Relaxed structures from a DFT study of interstitial H at the asymmetric 52.2° grain boundary (3 -4 0)/(2 -11 10) (Σ75) in bcc Mo

They can include metastable forms and reference structures, such as a clean host or a free molecule. Learned potentials proposed many of the starting structures, and made any amorphous part.

The boundary with its guest (H2Mo294), relaxed in r2SCAN:
296
Lattice="9.4523 0 -0.001 -3.1508 15.7539 -0.0055 2.8445 -1.0874 31.3713" pbc="T T T"
Mo -1.575 7.877 0
Mo 1.575 7.875 0.005
Mo 4.723 7.868 -0.005
Mo 0.032 5.672 0.302
Mo 3.181 5.678 0.292
Mo 6.33 5.674 0.294
Mo 1.617 3.467 0.596
Mo 4.766 3.472 0.598
Mo 7.917 3.465 0.607
Mo 0.016 1.252 0.93
Mo 3.171 1.255 0.914
Mo 6.315 1.26 0.919
Mo -1.597 14.806 1.275
Mo 1.548 14.808 1.285
Mo 4.699 14.808 1.28
Mo -0.044 12.619 1.605
Mo 3.101 12.611 1.616
Mo 6.254 12.616 1.601
Mo -1.622 10.399 1.896
Mo 1.536 10.401 1.919
Mo 4.682 10.405 1.913
Mo 0.007 8.176 2.205
Mo 3.155 8.177 2.221
Mo 6.29 8.174 2.209
Mo 1.622 5.97 2.531
Mo 4.768 5.99 2.524
Mo 7.923 5.979 2.52
Mo 0.067 3.798 2.798
Mo 3.218 3.81 2.779
Mo 6.371 3.815 2.79
Mo 1.618 1.566 3.074
Mo 4.767 1.579 3.071
Mo 7.918 1.562 3.095
Mo -0.048 15.108 3.526
Mo 3.089 15.117 3.515
Mo 6.243 15.103 3.504
Mo -1.662 12.939 3.802
Mo 4.636 12.963 3.829
Mo 1.476 12.976 3.857
Mo -0.083 10.742 4.065
Mo 3.066 10.709 4.099
Mo 6.209 10.737 4.077
Mo 7.85 8.463 4.345
Mo 1.615 8.439 4.407
Mo 4.708 8.478 4.431
Mo 0.093 6.239 4.808
Mo 6.399 6.248 4.78
Mo 3.245 6.267 4.784
Mo 1.73 4.082 5.023
Mo 4.875 4.12 5.001
Mo 8.031 4.104 5.02
Mo 3.295 1.896 5.135
Mo 0.141 1.878 5.156
Mo 6.419 1.912 5.171
H 5.925 -0.033 5.354
Mo -1.748 15.403 5.733
Mo 4.54 15.329 5.964
Mo 2.9 13.209 6.131
Mo 6.111 13.289 6.115
Mo 1.399 10.992 6.209
Mo 7.668 11.047 6.216
Mo 4.549 11.081 6.218
Mo -0.24 13.216 6.163
Mo -0.087 8.771 6.327
Mo 6.271 8.729 6.468
Mo 1.145 15.469 6.481
Mo 3.193 8.721 6.655
Mo 4.969 6.538 7.124
Mo 8.232 1.884 7.212
Mo 3.484 4.27 7.217
Mo 1.822 6.364 7.237
Mo 8.144 6.561 7.209
Mo 2.034 1.873 7.253
Mo 5.152 2.152 7.325
Mo 0.306 4.151 7.254
Mo 6.669 4.397 7.287
Mo 1.115 8.79 8.395
Mo 7.87 9.448 8.432
Mo 5.238 10.155 8.463
Mo 2.66 11.045 8.46
Mo -0.028 11.669 8.512
Mo 6.8 12.374 8.52
Mo 4.212 13.214 8.498
Mo 1.506 13.904 8.615
Mo -1.137 14.668 8.619
Mo 5.699 15.384 8.742
Mo 6.197 0.316 8.985
Mo 3.494 1.01 9.235
Mo 0.748 1.894 9.392
Mo 7.589 2.705 9.453
Mo 2.314 4.081 9.541
Mo 4.963 3.375 9.57
Mo 9.153 4.901 9.655
Mo 6.525 5.6 9.707
Mo 3.946 6.277 9.699
Mo 1.399 6.943 10.105
Mo 8.265 7.707 10.199
Mo 5.639 8.401 10.229
Mo 3.083 9.192 10.409
Mo 0.451 9.993 10.592
Mo 7.277 10.7 10.644
Mo 4.657 11.436 10.684
Mo 2.03 12.195 10.768
Mo -0.624 12.922 10.815
Mo 6.206 13.651 10.878
Mo 3.577 14.377 10.983
Mo 0.918 15.077 11.118
Mo 1.411 0.059 11.244
Mo 8.221 0.796 11.354
Mo 5.588 1.527 11.469
Mo 2.943 2.265 11.604
Mo 9.761 3.022 11.709
Mo 7.135 3.758 11.8
Mo 4.5 4.496 11.868
Mo 1.898 5.211 11.993
Mo 8.717 5.945 12.127
Mo 6.108 6.675 12.197
Mo 3.515 7.421 12.324
Mo 0.901 8.159 12.478
Mo 7.726 8.898 12.574
Mo 5.135 9.633 12.67
Mo 2.535 10.384 12.778
Mo -0.107 11.133 12.886
Mo 6.715 11.873 12.964
Mo 4.098 12.598 13.051
Mo 1.457 13.326 13.151
Mo -1.184 14.063 13.246
Mo 5.632 14.788 13.346
Mo 6.146 -0.241 13.455
Mo 3.512 0.495 13.569
Mo 10.319 1.222 13.676
Mo 7.683 1.957 13.782
Mo 5.06 2.695 13.89
Mo 2.435 3.43 13.992
Mo 9.257 4.167 14.1
Mo 6.628 4.902 14.206
Mo 4.022 5.64 14.306
Mo 1.408 6.373 14.427
Mo 8.235 7.11 14.536
Mo 5.621 7.852 14.643
Mo 3.017 8.592 14.754
Mo 0.396 9.334 14.864
Mo 7.219 10.071 14.972
Mo 4.605 10.81 15.072
Mo 1.983 11.546 15.175
Mo -0.648 12.281 15.277
Mo 6.174 13.014 15.377
Mo 3.542 13.745 15.477
Mo 0.907 14.475 15.58
Mo 7.722 15.204 15.679
Mo 8.236 0.18 15.791
Mo 5.601 0.91 15.894
Mo 2.969 1.641 15.994
Mo 9.791 2.374 16.094
Mo 7.159 3.109 16.196
Mo 4.538 3.845 16.299
Mo 1.923 4.584 16.4
Mo 8.747 5.321 16.507
Mo 6.126 6.063 16.617
Mo 3.522 6.803 16.728
Mo 0.907 7.545 16.835
Mo 7.735 8.282 16.944
Mo 5.121 9.015 17.065
Mo 2.514 9.753 17.165
Mo -0.115 10.488 17.271
Mo 6.707 11.225 17.379
Mo 4.083 11.96 17.481
Mo 1.459 12.698 17.59
Mo -1.176 13.433 17.695
Mo 5.631 14.16 17.802
Mo 2.997 14.896 17.917
Mo 3.511 -0.133 18.025
Mo 10.327 0.592 18.125
Mo 7.686 1.329 18.22
Mo 5.045 2.057 18.32
Mo 2.427 2.782 18.407
Mo 9.249 3.522 18.485
Mo 6.607 4.271 18.593
Mo 4.008 5.022 18.701
Mo 1.416 5.757 18.798
Mo 8.242 6.496 18.893
Mo 5.627 7.234 19.047
Mo 3.034 7.979 19.174
Mo 0.426 8.71 19.244
Mo 7.245 9.444 19.378
Mo 4.642 10.159 19.503
Mo 2.008 10.897 19.572
Mo -0.619 11.633 19.662
Mo 6.2 12.39 19.767
Mo 3.554 13.128 19.902
Mo 0.922 13.859 20.017
Mo 7.731 14.596 20.127
Mo 8.225 -0.422 20.253
Mo 5.565 0.278 20.388
Mo 2.937 1.004 20.493
Mo 9.767 1.733 20.556
Mo 7.112 2.46 20.603
Mo 4.486 3.219 20.687
Mo 1.865 3.955 20.727
Mo 8.691 4.662 20.779
Mo 6.059 5.463 20.962
Mo 3.503 6.254 21.142
Mo 0.877 6.948 21.172
Mo 7.744 7.712 21.266
Mo 5.196 8.378 21.672
Mo 2.617 9.055 21.664
Mo -0.011 9.754 21.716
Mo 6.829 10.574 21.83
Mo 4.179 11.28 21.801
Mo 1.554 11.95 21.918
Mo 8.394 12.761 21.979
Mo 5.649 13.644 22.136
Mo 2.946 14.338 22.386
Mo 3.444 -0.729 22.629
Mo 10.279 -0.013 22.752
Mo 7.637 0.751 22.757
Mo 4.931 1.44 22.874
Mo 2.343 2.281 22.851
Mo 9.171 2.986 22.859
Mo 6.483 3.609 22.911
Mo 3.905 4.5 22.908
Mo 1.273 5.207 22.939
Mo 8.028 5.865 22.976
Mo 3.991 12.503 24.046
Mo 7.321 8.291 24.134
Mo 2.473 10.258 24.084
Mo 8.836 10.504 24.118
Mo 7.108 12.782 24.118
Mo 0.998 8.094 24.163
Mo 4.174 8.117 24.247
Mo 5.659 10.385 24.154
Mo 0.91 12.771 24.159
Mo 5.95 5.934 24.717
Mo 7.998 -0.814 24.89
Mo 2.871 5.926 24.904
Mo 9.229 5.884 25.044
Mo 6.243 1.446 25.241
Mo 9.382 1.439 25.208
Mo 1.474 3.608 25.155
Mo 4.594 3.574 25.153
Mo 7.744 3.663 25.162
Mo 3.032 1.366 25.257
Mo 4.602 -0.675 25.407
Mo 10.891 -0.748 25.638
H 3.221 14.7 26.01
Mo 2.724 12.743 26.2
Mo 5.848 12.759 26.236
Mo 9.002 12.777 26.215
Mo 7.412 10.573 26.349
Mo 4.267 10.535 26.37
Mo 1.112 10.551 26.351
Mo 2.743 8.407 26.591
Mo 5.898 8.388 26.588
Mo 9.049 8.416 26.563
Mo 4.434 6.177 26.94
Mo 1.292 6.192 27.026
Mo 7.528 6.215 26.964
Mo 2.933 3.918 27.295
Mo 6.077 3.946 27.272
Mo 9.226 3.913 27.306
Mo 4.506 1.692 27.542
Mo 7.666 1.679 27.514
Mo 10.805 1.716 27.569
Mo 9.191 -0.453 27.845
Mo 6.054 -0.462 27.856
Mo 2.899 -0.448 27.867
Mo 1.225 13.093 28.276
Mo 4.375 13.076 28.3
Mo 7.524 13.089 28.297
Mo 2.772 10.84 28.581
Mo 5.925 10.845 28.592
Mo 9.075 10.857 28.573
Mo 4.375 8.665 28.847
Mo 7.521 8.684 28.84
Mo 1.219 8.676 28.851
Mo 2.852 6.481 29.162
Mo 5.988 6.478 29.151
Mo 9.136 6.479 29.166
Mo 4.461 4.25 29.458
Mo 7.607 4.254 29.452
Mo 10.764 4.256 29.475
Mo 2.889 2.039 29.771
Mo 6.041 2.043 29.755
Mo 9.187 2.036 29.767
Mo 4.444 -0.153 30.091
Mo 7.595 -0.153 30.086
Mo 10.739 -0.151 30.096
Mo 9.126 13.403 30.441
Mo 2.827 13.395 30.452
Mo 5.972 13.4 30.457
Mo 1.225 11.19 30.764
Mo 4.377 11.183 30.774
Mo 7.526 11.188 30.776
Mo 2.813 8.981 31.077
Mo 5.961 8.977 31.079
Mo 9.111 8.983 31.07

The boundary with its guests taken out again (Mo294), relaxed in r2SCAN:
294
Lattice="9.4523 0 -0.0061 -3.1508 15.7539 0.0111 2.8206 -1.0809 31.3389" pbc="T T T"
Mo 1.575 7.876 0.005
Mo 0.03 5.672 0.308
Mo 3.179 5.676 0.3
Mo 6.327 5.672 0.3
Mo 1.614 3.466 0.606
Mo 4.763 3.466 0.61
Mo 7.914 3.464 0.616
Mo 0.013 1.252 0.932
Mo 3.171 1.252 0.928
Mo 6.312 1.252 0.932
Mo -1.594 14.807 1.268
Mo 1.553 14.809 1.285
Mo 4.701 14.809 1.274
Mo -0.043 12.622 1.591
Mo 3.102 12.613 1.603
Mo 6.255 12.619 1.588
Mo -1.621 10.402 1.889
Mo 1.537 10.403 1.911
Mo 4.682 10.406 1.904
Mo 0.005 8.179 2.204
Mo 3.152 8.18 2.219
Mo 6.288 8.177 2.206
Mo 1.618 5.975 2.532
Mo 4.764 5.991 2.527
Mo 7.919 5.981 2.524
Mo 0.06 3.797 2.805
Mo 3.213 3.804 2.794
Mo 6.363 3.805 2.801
Mo 1.621 1.565 3.086
Mo 4.77 1.564 3.111
Mo 7.906 1.554 3.114
Mo -0.043 15.106 3.521
Mo 3.093 15.11 3.531
Mo 6.252 15.108 3.494
Mo -1.658 12.945 3.795
Mo 1.488 12.974 3.837
Mo 4.639 12.962 3.811
Mo 3.066 10.717 4.094
Mo 6.21 10.746 4.068
Mo -0.085 10.752 4.056
Mo 7.844 8.472 4.341
Mo 1.61 8.452 4.405
Mo 4.703 8.487 4.426
Mo 0.087 6.243 4.807
Mo 3.238 6.274 4.783
Mo 6.392 6.255 4.779
Mo 1.717 4.095 5.023
Mo 4.864 4.124 5.003
Mo 8.017 4.109 5.025
Mo 0.135 1.881 5.162
Mo 3.281 1.892 5.174
Mo 6.41 1.898 5.2
Mo -1.738 15.41 5.726
Mo 4.504 15.37 5.858
Mo 1.375 15.389 6.045
Mo 2.902 13.232 6.112
Mo -0.239 13.256 6.136
Mo 6.101 13.319 6.1
Mo 1.393 11.013 6.201
Mo 4.554 11.103 6.212
Mo 7.668 11.068 6.208
Mo -0.096 8.786 6.318
Mo 6.264 8.746 6.456
Mo 3.185 8.735 6.648
Mo 4.956 6.555 7.122
Mo 8.217 1.9 7.213
Mo 3.468 4.297 7.216
Mo 1.809 6.387 7.228
Mo 8.13 6.584 7.202
Mo 1.984 1.899 7.263
Mo 5.122 2.18 7.327
Mo 0.292 4.174 7.25
Mo 6.651 4.409 7.285
Mo 1.091 8.806 8.388
Mo 7.852 9.463 8.426
Mo 5.224 10.165 8.451
Mo 2.648 11.051 8.45
Mo -0.041 11.686 8.495
Mo 6.786 12.393 8.501
Mo 4.202 13.222 8.491
Mo 1.491 13.912 8.583
Mo -1.15 14.685 8.585
Mo 5.683 15.405 8.721
Mo 6.172 0.312 8.929
Mo 3.479 1.021 9.203
Mo 0.715 1.917 9.391
Mo 7.559 2.718 9.444
Mo 2.29 4.108 9.533
Mo 4.94 3.392 9.558
Mo 9.13 4.919 9.649
Mo 6.506 5.619 9.7
Mo 3.93 6.298 9.694
Mo 1.379 6.962 10.095
Mo 8.245 7.724 10.19
Mo 5.622 8.42 10.225
Mo 3.065 9.213 10.397
Mo 0.435 10.013 10.58
Mo 7.26 10.719 10.632
Mo 4.641 11.456 10.672
Mo 2.012 12.217 10.747
Mo -0.642 12.94 10.797
Mo 6.19 13.673 10.858
Mo 3.557 14.398 10.958
Mo 0.9 15.092 11.089
Mo 1.394 0.076 11.225
Mo 8.192 0.81 11.334
Mo 5.565 1.54 11.452
Mo 2.92 2.278 11.584
Mo 9.737 3.041 11.7
Mo 7.108 3.774 11.788
Mo 4.477 4.514 11.858
Mo 1.878 5.227 11.983
Mo 8.695 5.962 12.116
Mo 6.087 6.692 12.188
Mo 3.496 7.438 12.312
Mo 0.882 8.177 12.467
Mo 7.71 8.918 12.562
Mo 5.116 9.652 12.658
Mo 2.518 10.403 12.765
Mo -0.122 11.155 12.869
Mo 6.697 11.893 12.949
Mo 4.078 12.618 13.034
Mo 1.439 13.347 13.131
Mo -1.202 14.083 13.229
Mo 5.612 14.806 13.329
Mo 6.123 -0.223 13.438
Mo 3.491 0.512 13.552
Mo 10.297 1.24 13.66
Mo 7.66 1.973 13.767
Mo 5.034 2.71 13.875
Mo 2.413 3.447 13.979
Mo 9.234 4.183 14.087
Mo 6.606 4.918 14.194
Mo 3.999 5.656 14.292
Mo 1.387 6.391 14.413
Mo 8.215 7.127 14.523
Mo 5.602 7.87 14.629
Mo 2.999 8.611 14.74
Mo 0.377 9.354 14.85
Mo 7.202 10.092 14.957
Mo 4.587 10.831 15.057
Mo 1.966 11.567 15.16
Mo -0.666 12.302 15.26
Mo 6.154 13.034 15.361
Mo 3.522 13.765 15.46
Mo 0.887 14.494 15.564
Mo 10.852 -0.531 15.665
Mo 8.215 0.198 15.777
Mo 5.58 0.926 15.881
Mo 2.947 1.657 15.98
Mo 9.768 2.389 16.081
Mo 7.136 3.124 16.182
Mo 4.515 3.86 16.284
Mo 1.9 4.599 16.385
Mo 8.725 5.337 16.491
Mo 6.103 6.08 16.602
Mo 3.5 6.822 16.712
Mo 0.887 7.564 16.818
Mo 7.715 8.3 16.928
Mo 5.102 9.035 17.049
Mo 2.496 9.773 17.148
Mo -0.133 10.508 17.254
Mo 6.689 11.244 17.362
Mo 4.067 11.981 17.467
Mo 1.442 12.718 17.574
Mo -1.195 13.451 17.681
Mo 5.611 14.179 17.79
Mo 2.979 14.914 17.903
Mo 3.49 -0.115 18.012
Mo 10.304 0.608 18.113
Mo 7.662 1.344 18.21
Mo 5.024 2.073 18.308
Mo 2.405 2.799 18.392
Mo 9.224 3.536 18.472
Mo 6.584 4.288 18.576
Mo 3.985 5.039 18.684
Mo 1.392 5.773 18.779
Mo 8.22 6.514 18.875
Mo 5.606 7.253 19.029
Mo 3.014 7.999 19.153
Mo 0.407 8.729 19.225
Mo 7.224 9.464 19.358
Mo 4.625 10.177 19.483
Mo 1.993 10.917 19.554
Mo -0.635 11.65 19.641
Mo 6.182 12.413 19.757
Mo 3.537 13.151 19.89
Mo 0.91 13.881 20.007
Mo 7.707 14.615 20.117
Mo 8.202 -0.401 20.253
Mo 5.545 0.293 20.384
Mo 2.911 1.018 20.484
Mo 9.743 1.751 20.545
Mo 7.089 2.474 20.594
Mo 4.461 3.235 20.669
Mo 1.842 3.972 20.709
Mo 8.667 4.678 20.761
Mo 6.037 5.479 20.944
Mo 3.48 6.271 21.117
Mo 0.857 6.967 21.151
Mo 7.723 7.729 21.247
Mo 5.172 8.393 21.647
Mo 2.596 9.072 21.641
Mo -0.028 9.772 21.692
Mo 6.812 10.583 21.808
Mo 4.162 11.299 21.783
Mo 1.543 11.973 21.897
Mo 8.387 12.774 21.95
Mo 5.623 13.67 22.139
Mo 2.93 14.379 22.412
Mo 3.419 -0.714 22.621
Mo 10.252 0.006 22.756
Mo 7.611 0.779 22.759
Mo 2.316 2.298 22.84
Mo 9.142 3.005 22.846
Mo 4.9 1.469 22.85
Mo 6.454 3.64 22.891
Mo 3.878 4.526 22.89
Mo 1.25 5.228 22.916
Mo 8.01 5.885 22.953
Mo 3.98 12.512 24.014
Mo 0.972 8.107 24.14
Mo 7.293 8.304 24.114
Mo 2.45 10.282 24.056
Mo 5.634 10.394 24.125
Mo 8.81 10.517 24.091
Mo 0.885 12.792 24.128
Mo 7.118 12.792 24.079
Mo 4.146 8.136 24.22
Mo 5.917 5.956 24.693
Mo 2.838 5.945 24.885
Mo 9.198 5.906 25.023
Mo 1.434 3.623 25.133
Mo 4.548 3.589 25.129
Mo 7.708 3.678 25.14
Mo 3.001 1.372 25.241
Mo 9.34 1.435 25.206
Mo 6.2 1.459 25.23
Mo 7.727 -0.698 25.296
Mo 4.598 -0.679 25.483
Mo 10.84 -0.719 25.616
Mo 2.692 12.793 26.141
Mo 5.821 12.8 26.168
Mo 8.966 12.81 26.18
Mo 1.085 10.582 26.317
Mo 4.237 10.567 26.338
Mo 7.385 10.596 26.319
Mo 9.015 8.448 26.535
Mo 2.709 8.436 26.562
Mo 5.864 8.417 26.559
Mo 4.399 6.204 26.915
Mo 7.492 6.239 26.937
Mo 1.258 6.219 27.001
Mo 6.036 3.974 27.247
Mo 2.892 3.945 27.273
Mo 9.186 3.939 27.286
Mo 4.463 1.729 27.53
Mo 7.613 1.717 27.504
Mo 10.76 1.746 27.547
Mo 2.85 -0.417 27.847
Mo 6.009 -0.419 27.811
Mo 9.144 -0.414 27.82
Mo 1.196 13.137 28.227
Mo 4.332 13.127 28.231
Mo 7.481 13.126 28.256
Mo 2.738 10.886 28.54
Mo 5.889 10.887 28.547
Mo 9.042 10.894 28.537
Mo 1.183 8.71 28.818
Mo 4.338 8.7 28.815
Mo 7.484 8.716 28.809
Mo 2.814 6.514 29.136
Mo 5.95 6.511 29.123
Mo 9.097 6.513 29.137
Mo 4.419 4.285 29.438
Mo 7.565 4.288 29.431
Mo 10.723 4.289 29.452
Mo 5.999 2.078 29.738
Mo 2.847 2.072 29.753
Mo 9.145 2.069 29.75
Mo 4.401 -0.118 30.067
Mo 7.548 -0.118 30.057
Mo 10.696 -0.116 30.073
Mo 2.79 13.439 30.409
Mo 5.931 13.439 30.413
Mo 9.089 13.439 30.409
Mo 1.188 11.227 30.725
Mo 4.339 11.225 30.731
Mo 7.488 11.225 30.735
Mo 2.774 9.019 31.041
Mo 5.923 9.015 31.041
Mo 9.072 9.019 31.033
Mo 1.245 6.796 31.339
Mo 7.526 6.816 31.336
